Relaxed point defects in Ni2Si (Pnma)

Each is one defect in a periodic cell, named by the atoms that it adds and removes. Nearby atoms may have rearranged, and its site needn't be the most stable one. Unless it was free, the lattice is the bulk crystal's, which may come from another functional.

One interstitial Ni atom (Ni49Si24), relaxed in LDA with the lattice free:
73
Lattice="0.019 11.0668 -0.0421 -4.9337 -7.3611 -6.924 -0.0027 14.7044 13.8681" pbc="T T T"
Ni -4.757 -2.489 -6.286
Ni -4.721 0.948 -5.585
Ni -4.701 4.649 -5.462
Si -3.467 2.788 -4.265
Ni -4.78 -2.875 -4.182
Si -3.553 -0.908 -4.207
Si -3.431 6.456 -4.096
Ni -4.117 0.963 -3.07
Ni -4.051 4.585 -3.024
Ni -3.388 -2.636 -2.522
Ni -2.635 2.739 -2.057
Ni -2.525 -0.597 -1.954
Ni -2.554 6.343 -1.952
Si -3.779 0.964 -0.785
Si -4.005 4.607 -0.755
Ni -1.833 4.568 -0.494
Si -4.065 8.334 -0.53
Ni -1.753 8.379 -0.502
Ni -1.479 1.043 -0.373
Ni -3.248 2.77 0.443
Ni -3.303 10.201 0.416
Ni -3.428 6.44 0.455
Si -1.196 6.555 0.716
Si -1.025 10.177 0.748
Si -0.923 2.889 0.83
Ni -4.703 12.041 1.365
Ni -4.687 4.564 1.533
Ni -4.723 8.34 1.612
Ni -2.191 4.637 1.99
Ni -2.247 8.37 1.979
Ni -2.253 11.892 1.965
Si -3.396 13.837 2.643
Si -3.391 6.475 2.735
Si -3.476 10.138 2.696
Ni -0.942 6.583 3.028
Ni -0.793 10.139 3.035
Ni -1.016 13.635 3.03
Ni -4.043 11.999 3.777
Ni -3.941 4.622 3.92
Ni -3.942 8.297 3.964
Si -1.391 4.633 4.289
Si -1.406 8.331 4.295
Si -1.376 11.913 4.306
Ni -2.627 10.138 4.932
Ni -2.6 13.854 4.897
Ni -2.596 6.451 4.99
Ni -0.112 13.896 5.368
Ni -0.125 6.492 5.479
Ni -0.178 10.083 5.544
Si -3.542 12.018 5.903
Si -3.761 15.664 6.148
Si -3.904 8.344 6.253
Ni -1.491 15.691 6.543
Ni -1.642 8.302 6.552
Ni -1.431 12.007 6.593
Ni -3.1 13.884 7.375
Ni -3.241 17.519 7.368
Ni -3.33 10.196 7.452
Si -0.976 17.545 7.698
Si -1.083 10.135 7.797
Si -0.922 13.843 7.801
Ni -2.244 11.989 9.049
Ni -2.238 15.637 9.033
Ni -2.237 19.379 8.971
Ni -0.807 17.541 9.96
Ni -0.736 21.185 10.002
Ni -0.723 13.82 10.056
Si -1.231 15.731 11.205
Si -1.343 19.329 11.188
Si -1.204 11.959 11.252
Ni -0.138 17.617 12.449
Ni -0.123 13.798 12.514
Ni -0.126 21.185 12.506
